Relaxed point defects in OBi2S2 (P4/nmm)

Each is one defect in a periodic cell, named by the atoms that it adds and removes. Nearby atoms may have rearranged, and its site needn't be the most stable one. Unless it was free, the lattice is the bulk crystal's, which may come from another functional.

One O vacancy (Bi32O15S32, charge +2), loosely relaxed in r2SCAN+rVV10:
79
Lattice="7.896 7.896 0 -7.896 7.896 0 0 0 13.9119" pbc="T T T"
O -0.988 4.938 0.004
O -0.959 8.884 0.042
O 2.962 8.884 0.002
O 6.882 8.883 0.042
O -0.989 12.831 0.004
Bi 1.003 4.923 1.229
Bi 4.919 4.928 1.228
Bi -2.978 4.953 1.227
Bi 1.004 12.846 1.229
Bi 1.042 8.884 1.278
Bi 4.881 8.886 1.277
Bi 0.747 0.994 1.427
Bi -2.725 8.891 1.42
S -0.964 2.925 2.609
S -4.942 6.939 2.553
S -1.017 6.945 2.608
S 2.957 6.895 2.596
S 6.93 6.944 2.607
S -4.942 10.825 2.554
S -1.019 10.82 2.609
S 2.956 10.87 2.596
Bi 2.961 2.959 5.065
Bi -4.936 6.906 5.065
Bi 2.962 6.913 5.114
Bi 2.961 10.85 5.114
Bi -0.966 2.942 5.157
Bi -0.99 6.926 5.153
Bi -0.989 10.837 5.155
Bi -0.966 14.82 5.155
S 0.98 0.986 5.485
S -2.963 4.932 5.474
S 0.979 4.935 5.478
S 4.933 4.935 5.475
S -2.964 8.882 5.48
S 0.977 8.881 5.488
S 4.933 8.881 5.486
S 0.979 12.828 5.479
S -0.985 2.961 8.429
S -4.931 6.908 8.43
S -0.983 6.906 8.431
S 2.965 6.907 8.421
S -4.93 10.857 8.43
S -0.984 10.858 8.429
S 2.966 10.857 8.42
S -0.985 14.803 8.431
Bi 1.001 12.84 8.749
Bi -2.987 4.942 8.753
Bi 1 4.924 8.751
Bi 4.909 4.925 8.753
Bi -2.97 8.881 8.849
Bi 0.986 8.883 8.793
Bi 4.925 8.882 8.798
Bi 0.984 0.986 8.851
S 1.02 4.915 11.3
S 4.906 4.912 11.3
S -2.987 4.957 11.299
S 0.974 8.884 11.312
S 4.953 8.883 11.314
S 1.02 12.851 11.298
S -6.876 8.883 11.36
S -2.99 8.884 11.359
Bi 2.964 3.2 12.486
Bi -4.937 6.671 12.485
Bi 2.959 6.965 12.63
Bi 2.961 10.802 12.63
Bi -0.976 2.947 12.681
Bi -1 6.926 12.681
Bi 6.923 6.926 12.682
Bi -0.996 10.842 12.681
O 1.024 2.926 13.908
O 2.963 4.964 13.874
O -6.869 6.943 13.904
O -3.006 6.949 13.904
O 0.995 6.919 13.905
O 4.925 6.918 13.907
O -3.007 10.815 13.904
O 0.995 10.849 13.905
O 4.926 10.849 13.906
O 2.963 12.803 13.874

One S vacancy (Bi32O16S31, charge +2), loosely relaxed in r2SCAN+rVV10:
79
Lattice="7.896 7.896 0 -7.896 7.896 0 0 0 13.9119" pbc="T T T"
O -2.954 2.975 0.005
O -4.921 4.947 0.01
O -0.998 4.926 0.011
O 2.974 4.924 0.01
O -2.968 6.898 0.003
O 0.988 6.903 0.003
O 4.941 6.896 0.004
O -0.989 8.884 0.009
O 2.966 8.884 0.007
O -2.969 10.869 0.004
O 0.988 10.865 0.002
O -0.999 12.842 0.011
Bi 0.988 0.99 1.191
Bi -2.96 4.936 1.302
Bi 0.988 4.943 1.262
Bi 4.936 4.936 1.302
Bi -2.96 8.885 1.261
Bi 0.989 8.886 1.261
Bi 4.936 8.885 1.259
Bi 0.988 12.833 1.261
S -0.999 2.965 2.603
S 2.963 2.964 2.602
S -4.933 6.904 2.602
S -0.992 6.899 2.594
S 2.958 6.899 2.594
S 6.896 6.903 2.604
S -0.994 10.865 2.594
S 2.96 10.866 2.593
Bi -1.042 3.005 5.097
Bi -4.877 6.86 5.095
Bi -0.962 6.923 5.11
Bi 2.941 6.921 5.109
Bi 6.854 6.859 5.098
Bi -0.962 10.838 5.11
Bi 2.942 10.839 5.108
Bi -4.878 10.9 5.094
S -2.964 4.933 5.503
S 0.985 4.925 5.481
S 4.932 4.931 5.503
S -2.965 8.881 5.479
S 0.985 8.88 5.493
S 4.932 8.88 5.481
S 0.985 12.836 5.481
S 0.984 0.985 5.573
Bi 0.976 0.984 8.195
S -0.979 6.903 8.427
S 2.964 6.902 8.431
S -0.979 10.858 8.429
S 2.964 10.859 8.432
S -0.952 2.926 8.468
S -4.955 6.935 8.47
S -4.955 10.824 8.471
S -0.953 14.834 8.467
Bi -2.964 4.936 8.784
Bi 0.979 4.949 8.815
Bi 4.931 4.931 8.784
Bi -2.937 8.88 8.813
Bi 0.979 8.88 8.806
Bi 4.909 8.88 8.813
Bi 0.979 12.812 8.816
S -2.957 4.937 11.309
S 0.991 4.946 11.318
S -2.938 8.883 11.318
S 0.992 8.883 11.327
S 4.924 8.883 11.316
S -2.957 12.829 11.309
S 0.992 12.818 11.318
Bi -1.05 3.027 12.7
Bi 3.024 3.026 12.7
Bi -4.871 6.847 12.7
Bi 6.844 6.847 12.7
Bi -0.971 6.927 12.651
Bi 2.946 6.926 12.651
Bi -0.972 10.842 12.651
Bi 2.945 10.843 12.652
O -0.98 0.987 13.888
O 0.985 2.945 13.875
O -6.911 6.923 13.876
O -4.942 8.883 13.889

One S vacancy (Bi32O16S31, charge -2), loosely relaxed in r2SCAN+rVV10:
79
Lattice="7.896 7.896 0 -7.896 7.896 0 0 0 13.9119" pbc="T T T"
O -4.918 4.934 0.011
O -0.983 4.926 0.003
O -2.957 6.893 0
O -0.987 8.883 0
O -0.992 12.831 0.003
Bi 0.959 1.024 1.252
Bi -2.969 4.944 1.269
Bi 1.002 4.911 1.274
Bi 4.931 4.941 1.287
Bi -2.976 8.887 1.257
Bi 1.006 8.865 1.265
Bi 4.974 8.872 1.274
Bi 0.984 12.837 1.254
S -0.888 2.85 2.61
S 2.921 2.955 2.577
S -4.91 6.896 2.592
S -0.968 6.897 2.583
S 2.96 6.905 2.593
S 6.885 6.942 2.569
S 2.972 10.849 2.585
S -1.015 10.884 2.597
Bi -0.4 2.344 5.082
Bi 2.739 2.889 5.126
Bi -4.925 6.945 5.131
Bi -0.951 6.909 5.118
Bi 6.95 7.142 5.112
Bi 3.001 10.889 5.119
Bi -1.056 10.976 5.132
Bi 2.994 6.879 5.171
S -3.067 5.083 5.465
S -3.034 8.882 5.479
S 0.951 8.947 5.491
S 0.914 12.865 5.476
S 4.871 4.939 5.617
S 0.991 5.063 5.562
S 4.789 8.912 5.578
S -0.957 2.927 8.401
S 2.925 2.951 8.432
S -4.921 6.895 8.445
S -0.976 6.944 8.436
S 6.887 6.931 8.427
S -0.994 10.866 8.44
S 2.964 10.9 8.441
S 2.948 6.919 8.453
Bi 0.98 4.945 8.745
Bi 4.917 4.942 8.701
Bi 0.97 0.993 8.805
Bi -2.959 4.943 8.752
Bi -2.967 8.888 8.763
Bi 0.983 8.895 8.757
Bi 4.919 8.892 8.752
Bi 0.97 12.838 8.763
S -2.948 4.935 11.272
S 0.99 4.94 11.279
S -6.903 8.873 11.277
S -2.947 8.881 11.279
S 0.996 8.89 11.284
S 4.938 8.89 11.286
S -2.957 12.831 11.265
S 0.99 12.826 11.279
Bi -1 2.974 12.653
Bi -4.933 6.902 12.67
Bi -0.972 6.901 12.673
Bi 2.97 6.901 12.658
Bi 2.968 10.836 12.671
Bi -4.914 10.872 12.651
Bi -0.99 10.855 12.669
Bi -1 14.782 12.652
O -2.948 2.964 13.906
O 0.992 2.955 13.868
O 2.963 4.928 13.906
O 0.993 6.907 13.904
O 4.938 6.904 13.9
O -4.911 8.879 13.883
O 2.958 8.883 13.907
O 6.911 8.879 13.875
O -2.964 10.859 13.906
O 0.989 10.868 13.904
O 0.99 14.78 13.874

One S vacancy (Bi32O16S31, charge -1, atomic moments summing to 0.7 μB), loosely relaxed in r2SCAN+rVV10:
79
Lattice="7.896 7.896 0 -7.896 7.896 0 0 0 13.9119" pbc="T T T"
O -4.926 4.936 0.01
O -0.98 4.926 0.004
O 2.962 4.926 0.002
O -2.959 6.898 -0.001
O -0.984 8.882 0
O 2.959 8.882 0
O -0.989 12.833 0.007
Bi 0.973 1.008 1.242
Bi -2.964 4.937 1.27
Bi 0.997 4.918 1.267
Bi -2.973 8.884 1.258
Bi 0.997 8.874 1.266
Bi 4.963 8.878 1.268
Bi -2.961 12.827 1.281
Bi 0.988 12.834 1.259
S -0.951 2.893 2.606
S -4.912 6.907 2.603
S -0.975 6.898 2.585
S 2.95 6.903 2.586
S 6.886 6.938 2.604
S -4.952 10.835 2.598
S -0.991 10.866 2.585
S 2.956 10.861 2.586
Bi -0.711 2.572 5.116
Bi 2.824 2.835 5.132
Bi -0.961 6.885 5.107
Bi 2.986 6.855 5.127
Bi -4.933 6.984 5.127
Bi 6.953 7.111 5.127
Bi -1.015 10.933 5.112
Bi 2.97 10.907 5.112
S 1.021 4.97 5.484
S 4.92 4.964 5.489
S -3.091 5.09 5.457
S -2.964 8.874 5.475
S 0.965 8.919 5.469
S 4.875 8.924 5.512
S 0.943 12.851 5.471
S -0.969 2.94 8.411
S 2.95 2.954 8.425
S -4.927 6.91 8.441
S -0.975 6.925 8.428
S 2.955 6.914 8.432
S 6.903 6.93 8.429
S -0.986 10.864 8.432
S 2.964 10.883 8.432
Bi 4.922 4.942 8.742
Bi 0.979 0.991 8.809
Bi -2.966 4.943 8.763
Bi 0.984 4.944 8.774
Bi -2.958 8.887 8.785
Bi 0.981 8.893 8.77
Bi 4.918 8.888 8.785
Bi 0.976 12.833 8.779
S -2.951 4.933 11.281
S 0.992 4.938 11.288
S -6.902 8.878 11.277
S -2.944 8.882 11.294
S 0.995 8.886 11.291
S 4.934 8.887 11.299
S -2.959 12.831 11.274
S 0.992 12.825 11.291
Bi -1 2.973 12.658
Bi -4.928 6.898 12.668
Bi -0.977 6.904 12.672
Bi 2.964 6.906 12.67
Bi 2.963 10.845 12.67
Bi -4.918 10.865 12.659
Bi -0.982 10.852 12.67
Bi -0.996 14.786 12.663
O -2.953 2.963 13.906
O 0.991 2.953 13.885
O 0.99 6.901 13.909
O 4.938 6.902 13.907
O -4.92 8.879 13.892
O 6.909 8.878 13.89
O -2.963 10.86 13.907
O 0.988 10.866 13.908
O 0.989 14.794 13.888

One Bi vacancy (Bi31O16S32, charge -3), loosely relaxed in r2SCAN+rVV10:
79
Lattice="7.896 7.896 0 -7.896 7.896 0 0 0 13.9119" pbc="T T T"
O 0.987 2.97 0.045
O -0.975 4.95 0.005
O 2.952 4.95 0.005
O -0.976 12.817 0.005
O 2.952 12.816 0.005
O 0.987 14.797 0.045
O -4.928 8.883 0.051
O 6.904 8.883 0.052
Bi -2.96 4.935 1.202
Bi 0.989 4.943 1.243
Bi -2.951 8.883 1.243
Bi 0.989 8.883 1.217
Bi 4.93 8.883 1.243
Bi -2.959 12.831 1.202
Bi 0.989 12.823 1.242
Bi 0.988 0.987 1.306
S -0.991 2.963 2.632
S 2.957 2.964 2.632
S -4.938 6.907 2.632
S -0.984 6.918 2.636
S 2.952 6.919 2.635
S 6.905 6.908 2.633
S 2.952 10.849 2.636
S -0.984 10.85 2.636
Bi -0.968 2.952 5.166
Bi 2.949 2.952 5.165
Bi -4.946 6.924 5.165
Bi -0.99 6.908 5.151
Bi 2.972 6.908 5.152
Bi -0.991 10.862 5.151
Bi 2.972 10.86 5.151
Bi -0.969 14.819 5.167
S 0.99 0.989 5.457
S -2.959 4.936 5.452
S 0.988 4.943 5.47
S 4.937 4.937 5.451
S -2.964 8.885 5.473
S 0.988 8.885 5.47
S 4.94 8.886 5.472
S 0.989 12.828 5.471
S -0.964 2.965 8.373
S 2.95 2.964 8.373
S -4.946 6.909 8.372
S -0.996 6.925 8.428
S 2.983 6.925 8.425
S -0.995 10.848 8.427
S 2.983 10.847 8.425
S -0.964 14.805 8.371
Bi -2.96 4.938 8.748
Bi 4.938 4.938 8.746
Bi 0.99 4.786 8.788
Bi -3.13 8.882 8.79
Bi 0.99 8.884 8.799
Bi 5.105 8.882 8.788
Bi 0.988 12.984 8.79
S -2.95 4.933 11.3
S 0.993 4.878 11.324
S -3.018 8.884 11.324
S 0.994 8.883 11.313
S 5.006 8.884 11.323
S -2.953 12.832 11.299
S 0.992 12.886 11.324
S -6.904 8.885 11.38
Bi -0.895 2.867 12.594
Bi 2.864 2.865 12.592
Bi -5.033 7.007 12.59
Bi 7.003 7.005 12.592
Bi -1.018 6.88 12.653
Bi 2.99 6.879 12.653
Bi -1.017 10.887 12.653
Bi 2.989 10.888 12.653
O -2.95 6.92 13.908
O 0.987 6.91 13.899
O 4.926 6.919 13.907
O -0.987 8.884 13.908
O 2.964 8.884 13.908
O -2.95 10.847 13.908
O 4.925 10.848 13.907
O 0.987 10.856 13.899

One Bi vacancy (Bi31O16S32, charge -2, atomic moments summing to 0.6 μB), loosely relaxed in r2SCAN+rVV10:
79
Lattice="7.896 7.896 0 -7.896 7.896 0 0 0 13.9119" pbc="T T T"
O -0.988 4.945 0.005
O 2.965 4.946 0.007
O -2.953 6.908 -0.001
O -0.99 8.884 0.003
O 2.968 8.884 0.002
O -2.953 10.86 -0.001
O -0.988 12.823 0.005
O 2.964 12.822 0.007
Bi -2.96 4.937 1.246
Bi 0.99 4.929 1.237
Bi -2.965 8.884 1.238
Bi 0.989 8.884 1.231
Bi 4.944 8.884 1.236
Bi -2.959 12.83 1.246
Bi 0.99 12.839 1.237
Bi 0.986 0.988 1.267
S -0.983 2.959 2.628
S 2.953 2.959 2.629
S -4.943 6.913 2.629
S -0.989 6.912 2.623
S 2.957 6.912 2.622
S 6.913 6.913 2.628
S -0.989 10.856 2.623
S 2.957 10.856 2.622
Bi -0.986 6.908 5.143
Bi 2.973 6.907 5.144
Bi -0.986 10.861 5.143
Bi 2.973 10.862 5.143
Bi -0.963 2.947 5.167
Bi 2.948 2.948 5.167
Bi -4.948 6.925 5.168
Bi -0.963 14.821 5.168
S 0.988 0.989 5.477
S -2.962 4.934 5.459
S 0.986 4.937 5.474
S 4.934 4.939 5.459
S -2.963 8.885 5.474
S 0.983 8.885 5.47
S 4.935 8.885 5.468
S 0.986 12.832 5.475
S -0.985 2.975 8.414
S 2.971 2.97 8.418
S -4.926 6.903 8.417
S -0.982 6.917 8.424
S 2.979 6.918 8.421
S -0.983 10.852 8.426
S 2.979 10.85 8.423
S -0.985 14.793 8.414
Bi -2.963 4.936 8.734
Bi 4.933 4.94 8.734
Bi 0.986 4.803 8.788
Bi -3.115 8.882 8.79
Bi 0.987 8.882 8.79
Bi 5.08 8.882 8.789
Bi 0.986 12.968 8.788
S -2.951 4.935 11.3
S 0.993 4.908 11.324
S -2.989 8.884 11.325
S 0.993 8.884 11.313
S 4.974 8.884 11.324
S -2.952 12.833 11.3
S 0.993 12.859 11.324
S -6.9 8.884 11.353
Bi -0.987 2.962 12.622
Bi 2.956 2.956 12.621
Bi -4.94 6.916 12.621
Bi -0.998 6.899 12.648
Bi 2.97 6.899 12.648
Bi 6.91 6.91 12.621
Bi -0.998 10.868 12.649
Bi 2.97 10.868 12.649
O -0.977 0.988 13.906
O 0.987 2.957 13.899
O -6.909 6.914 13.899
O 0.987 6.908 13.904
O 4.929 6.908 13.909
O -4.94 8.884 13.908
O 0.988 10.859 13.905
O 4.929 10.86 13.91

One interstitial O atom (Bi32O17S32, charge -2), loosely relaxed in r2SCAN+rVV10:
81
Lattice="7.896 7.896 0 -7.896 7.896 0 0 0 13.9119" pbc="T T T"
O -0.98 8.882 0.036
O 6.9 8.882 0.007
Bi 0.993 4.914 1.236
Bi 4.917 4.917 1.225
Bi -2.979 4.95 1.225
Bi 0.974 8.882 1.243
Bi 4.94 8.882 1.232
Bi 0.992 12.848 1.237
Bi -6.88 8.882 1.263
Bi -3.019 8.882 1.3
S -1.023 2.987 2.569
S -0.92 6.829 2.577
S 2.959 6.884 2.609
S 6.872 6.88 2.57
S -0.92 10.935 2.578
S 2.958 10.88 2.611
S 2.912 2.947 2.659
S -4.984 6.921 2.664
S -2.869 8.884 4.632
Bi -1.022 2.985 5.083
Bi -0.942 6.895 5.096
Bi 2.958 6.857 5.112
Bi 6.876 6.885 5.082
Bi -0.942 10.869 5.095
Bi 2.958 10.91 5.114
S 0.782 0.986 5.286
Bi -4.863 7.11 5.284
Bi -4.864 10.656 5.282
S 0.959 4.893 5.514
S -3.009 5.014 5.526
S 0.997 8.883 5.463
S 4.868 8.882 5.463
S -3.009 12.752 5.526
S 0.959 12.874 5.515
O -4.735 8.892 6.95
S -0.947 2.961 8.389
S -1.022 6.906 8.379
S 2.962 6.934 8.448
S 2.961 10.83 8.446
S -1.026 10.856 8.377
S -0.949 14.802 8.391
Bi -6.618 8.887 8.544
Bi -3.105 8.885 8.661
Bi -2.934 4.899 8.8
Bi 0.979 4.948 8.815
Bi 4.961 4.967 8.8
Bi 0.958 8.883 8.791
Bi 5.014 8.883 8.79
Bi 0.979 12.814 8.816
S -4.94 6.809 9.13
S 2.958 3.054 9.156
S 0.972 0.984 11.217
S -2.897 4.88 11.319
S 0.915 5.005 11.331
S -2.954 8.88 11.306
S 0.964 8.881 11.296
S 4.961 8.881 11.295
S 0.917 12.76 11.332
S -2.895 12.886 11.318
Bi -0.967 2.941 12.639
Bi -4.946 6.959 12.59
Bi -4.945 10.804 12.588
Bi -0.966 14.822 12.639
Bi -1.016 6.923 12.668
Bi 2.955 6.897 12.661
Bi -1.016 10.84 12.667
Bi 2.955 10.866 12.661
O 0.993 2.945 13.889
O -0.994 4.931 13.909
O 2.961 4.942 13.883
O -6.902 6.922 13.89
O -2.986 6.914 13.909
O 0.993 6.917 13.905
O 4.924 6.914 13.899
O -4.947 8.881 13.904
O 2.958 8.882 13.909
O -2.985 10.849 13.909
O 0.992 10.847 13.905
O 4.924 10.85 13.898
O -0.993 12.832 13.908
O 2.961 12.821 13.884

One interstitial O atom (Bi32O17S32, charge -1, atomic moments summing to 0.7 μB), relaxed in r2SCAN+rVV10:
81
Lattice="7.896 7.896 0 -7.896 7.896 0 0 0 13.9119" pbc="T T T"
O -0.985 8.882 0.023
O 6.899 8.882 0.004
Bi -2.977 4.946 1.221
Bi 0.989 4.921 1.241
Bi 4.918 4.921 1.221
Bi 0.974 8.882 1.241
Bi 4.936 8.881 1.232
Bi 0.989 12.842 1.24
Bi -6.89 8.882 1.263
Bi -3.011 8.882 1.288
S -1.021 2.981 2.571
S -0.922 6.838 2.573
S 2.958 6.889 2.602
S 6.875 6.886 2.571
S -0.922 10.926 2.572
S 2.958 10.875 2.602
S 2.91 2.96 2.651
S -4.986 6.907 2.653
S -2.886 8.882 4.636
Bi -1.005 2.975 5.082
Bi -0.929 6.893 5.085
Bi 2.963 6.863 5.103
Bi 6.89 6.892 5.081
Bi -0.929 10.871 5.087
Bi 2.963 10.901 5.104
Bi -4.853 7.084 5.241
Bi -4.852 10.68 5.242
S 0.818 0.985 5.354
S 0.954 4.892 5.518
S -3 4.998 5.516
S 0.991 8.882 5.467
S 4.863 8.882 5.472
S -3.001 12.766 5.517
S 0.955 12.874 5.518
O -4.703 8.887 7.01
S -0.957 2.968 8.396
S -1.038 6.914 8.372
S 2.954 6.931 8.446
S -1.038 10.85 8.372
S 2.954 10.834 8.445
S -0.957 14.797 8.397
Bi -6.62 8.885 8.567
Bi -3.096 8.885 8.65
Bi -2.942 4.893 8.8
Bi 0.982 4.945 8.816
Bi 4.954 4.972 8.799
Bi 0.965 8.884 8.793
Bi 5.015 8.884 8.795
Bi 0.982 12.817 8.816
S 2.95 3.047 9.214
S -4.947 6.821 9.206
S 0.958 0.985 11.217
S -2.9 4.881 11.309
S 0.919 5.004 11.323
S -2.954 8.882 11.273
S 0.971 8.882 11.292
S 4.951 8.882 11.293
S 0.919 12.761 11.323
S -2.899 12.884 11.309
Bi -0.974 2.943 12.641
Bi -4.956 6.946 12.609
Bi 6.923 6.924 12.641
Bi -4.956 10.817 12.609
Bi -1.006 6.916 12.667
Bi 2.954 6.9 12.657
Bi -1.006 10.847 12.666
Bi 2.954 10.863 12.656
O 0.987 2.947 13.892
O -0.992 4.931 13.904
O 2.958 4.941 13.885
O -6.909 6.921 13.893
O -2.98 6.915 13.9
O 0.987 6.916 13.899
O 4.928 6.91 13.893
O -4.947 8.882 13.904
O 2.958 8.882 13.904
O -2.98 10.848 13.9
O 0.987 10.848 13.898
O 4.928 10.854 13.893
O -0.992 12.832 13.903
O 2.959 12.823 13.885

One interstitial S atom (Bi32O16S33, charge -2), loosely relaxed in r2SCAN+rVV10:
81
Lattice="7.896 7.896 0 -7.896 7.896 0 0 0 13.9119" pbc="T T T"
O -0.99 4.933 0.001
O -4.949 8.879 0.005
O -0.951 8.882 0.036
O 2.958 8.881 -0.001
O 6.878 8.882 0.031
O -0.989 12.829 0
Bi -2.974 4.942 1.239
Bi 0.986 4.926 1.24
Bi 4.923 4.925 1.237
Bi 0.982 8.882 1.246
Bi 4.933 8.882 1.243
Bi 0.987 12.836 1.242
Bi -6.897 8.88 1.27
Bi -2.985 8.88 1.269
S 2.955 2.982 2.441
S -4.941 6.883 2.457
S -1.061 3.04 2.57
S -0.913 6.818 2.561
S 2.954 6.888 2.619
S -0.913 10.945 2.566
S 2.954 10.877 2.62
S -1.061 14.724 2.565
S -2.872 8.883 4.473
S 0.88 0.987 4.619
Bi -4.936 6.975 5.029
Bi -4.939 10.821 5.01
Bi -0.976 2.958 5.077
Bi -1.021 6.933 5.066
Bi 2.955 6.886 5.117
Bi -1.019 10.841 5.071
Bi 2.955 10.892 5.117
Bi -0.973 14.815 5.071
S 0.965 4.925 5.497
S -2.976 4.959 5.495
S 0.978 8.886 5.456
S 4.917 8.885 5.46
S -2.977 12.81 5.491
S 0.967 12.847 5.499
S -4.797 8.913 6.947
S -0.972 2.971 8.396
S -0.994 6.893 8.404
S 2.966 10.845 8.448
S -0.999 10.857 8.401
S -0.975 14.782 8.398
S 2.966 6.912 8.452
Bi -2.957 4.936 8.818
Bi 1.016 4.903 8.843
Bi 0.982 8.881 8.788
Bi 4.993 8.879 8.791
Bi -2.961 12.81 8.819
Bi 1.011 12.843 8.841
Bi -6.769 8.885 8.864
Bi -2.96 8.881 8.938
S 2.95 3.024 9.403
S -4.945 6.836 9.364
S -2.879 4.868 11.323
S 0.899 5.012 11.344
S 0.968 8.879 11.285
S 4.961 8.88 11.289
S 0.902 12.754 11.343
S -2.876 12.898 11.323
S 0.941 0.983 11.44
S -2.934 8.878 11.501
Bi -4.947 6.93 12.643
Bi -4.946 10.832 12.644
Bi -0.98 2.948 12.665
Bi -1 6.912 12.674
Bi 2.958 6.902 12.663
Bi 6.917 6.92 12.665
Bi -1 10.851 12.673
Bi 2.957 10.861 12.663
O 0.969 2.963 13.907
O 2.96 4.966 13.882
O -2.96 6.892 13.909
O 0.999 6.92 13.907
O 4.916 6.921 13.904
O 0.999 10.843 13.907
O 4.916 10.842 13.904
O -2.957 10.87 13.908
O 2.96 12.798 13.883
O 0.972 14.799 13.908

One interstitial Bi atom (Bi33O16S32, charge +5), loosely relaxed in r2SCAN+rVV10:
81
Lattice="7.896 7.896 0 -7.896 7.896 0 0 0 13.9119" pbc="T T T"
O -4.935 8.882 0.014
Bi 0.799 0.953 0.993
Bi -2.779 8.849 0.995
Bi -2.944 4.896 1.137
Bi 0.885 4.924 1.077
Bi 0.991 8.896 1.136
Bi 4.926 8.896 1.136
Bi -2.866 12.821 1.075
Bi 0.965 12.792 1.137
S -0.991 2.963 2.547
S -1.004 6.875 2.523
S 2.957 10.837 2.514
S -0.989 10.858 2.543
S -0.98 14.776 2.523
S 2.957 6.251 2.921
S -4.943 6.644 2.9
S 2.96 4.156 3.064
Bi -4.945 9.085 3.337
Bi -0.965 2.943 5.039
Bi -1.028 6.936 5.001
Bi -0.99 10.833 5.034
Bi 2.961 10.774 4.999
Bi -0.93 14.833 4.998
S -6.752 8.891 5.333
S -3.135 8.889 5.332
S 0.909 8.879 5.374
S 4.988 8.875 5.375
S -2.938 4.832 5.527
Bi 2.968 6.976 5.522
S 0.946 12.736 5.523
Bi -4.932 6.583 5.659
S 0.927 5.049 5.782
S 4.971 5.064 5.798
Bi 2.963 3.337 5.865
S -0.955 2.942 8.384
S -1.028 6.931 8.393
S -1.014 10.843 8.384
S 2.964 10.843 8.367
S -0.94 14.829 8.391
S -4.927 6.855 8.496
S 2.964 6.906 8.475
S 2.969 3.049 8.581
Bi 0.974 8.905 8.748
Bi 4.941 8.906 8.749
Bi 0.933 0.97 8.814
Bi -2.942 4.871 8.786
Bi -2.911 8.867 8.815
Bi 0.963 12.77 8.784
Bi 0.888 4.992 8.864
Bi -2.867 12.889 8.87
S 0.964 0.981 11.283
S -2.967 4.915 11.294
S -2.936 8.876 11.282
S 0.995 8.878 11.253
S 4.931 8.879 11.254
S 0.997 12.812 11.292
S 0.959 4.909 11.362
S -2.93 12.806 11.369
Bi -1.049 2.974 12.466
Bi -0.947 6.858 12.476
Bi -0.931 10.87 12.467
Bi -1.033 14.755 12.475
Bi -4.939 6.905 12.61
Bi 2.958 6.876 12.598
Bi -4.939 10.833 12.627
Bi 2.958 10.84 12.561
O 0.943 2.911 13.816
O -1.043 4.913 13.782
O -4.937 4.953 13.847
O -2.938 6.922 13.819
O 0.978 6.904 13.821
O 4.936 6.907 13.821
O -0.926 8.87 13.796
O 6.843 8.871 13.795
O -2.925 10.806 13.817
O 0.991 10.818 13.838
O 4.924 10.818 13.838
O -0.932 12.809 13.781
O 0.957 14.818 13.817
O 2.959 4.895 13.863
O 2.959 8.837 13.863

One interstitial Bi atom (Bi33O16S32, charge +3), relaxed in r2SCAN+rVV10:
81
Lattice="7.896 7.896 0 -7.896 7.896 0 0 0 13.9119" pbc="T T T"
O -4.934 8.881 0.035
Bi 0.776 0.984 1.014
Bi -2.755 8.88 1.013
Bi -2.944 4.906 1.168
Bi 0.964 4.959 1.169
Bi 4.952 4.959 1.168
Bi 1.048 8.881 1.191
Bi 4.867 8.881 1.191
Bi 0.964 12.803 1.169
S 2.954 7.001 2.53
S 2.955 10.762 2.53
S -0.993 2.965 2.553
S -0.997 6.896 2.553
S -0.997 10.866 2.554
S -0.992 14.795 2.553
S 2.953 3.618 2.981
S -4.942 6.255 2.976
Bi -4.936 8.886 3.258
Bi -0.923 2.929 5.046
Bi -1.053 6.937 5.047
Bi 2.962 7.014 5.028
Bi 2.963 10.747 5.028
Bi -1.053 10.825 5.047
Bi -0.923 14.833 5.046
S -6.723 8.882 5.33
S -3.153 8.881 5.329
S 0.911 8.881 5.436
S 5.007 8.88 5.438
Bi 2.961 3.362 5.622
S -2.9 4.792 5.621
S 0.92 5.077 5.621
S 4.997 5.073 5.623
Bi -4.934 6.504 5.615
S 0.921 12.686 5.618
S -0.946 2.94 8.406
S -1.022 6.925 8.408
S 2.962 6.913 8.403
S -1.022 10.838 8.409
S 2.963 10.847 8.402
S -0.945 14.821 8.406
S 2.966 3.022 8.54
S -4.93 6.844 8.538
Bi 0.99 8.881 8.748
Bi 4.92 8.88 8.747
Bi 0.963 0.984 8.825
Bi -2.93 4.88 8.812
Bi 0.947 4.985 8.816
Bi 4.966 4.987 8.814
Bi -2.944 8.88 8.823
Bi 0.948 12.777 8.814
S 0.976 0.983 11.299
S -2.948 4.935 11.322
S 0.981 4.929 11.323
S -2.945 8.88 11.297
S 0.992 8.88 11.261
S 4.934 8.88 11.261
S -2.949 12.827 11.323
S 0.983 12.832 11.321
Bi -1.05 3.003 12.525
Bi -0.929 6.86 12.525
Bi 6.844 6.861 12.524
Bi -0.927 10.9 12.524
Bi -4.938 6.922 12.645
Bi 2.957 6.895 12.583
Bi -4.937 10.838 12.645
Bi 2.959 10.866 12.582
O -0.987 4.932 13.831
O 0.991 6.91 13.838
O 4.924 6.911 13.837
O -0.941 8.881 13.797
O 2.958 8.881 13.84
O 6.86 8.88 13.798
O 0.991 10.851 13.837
O 4.924 10.85 13.837
O -0.987 12.828 13.831
O 0.961 2.944 13.86
O 2.958 4.908 13.879
O -4.937 4.957 13.879
O -2.941 6.92 13.86
O -2.943 10.841 13.86
O 0.962 14.816 13.86
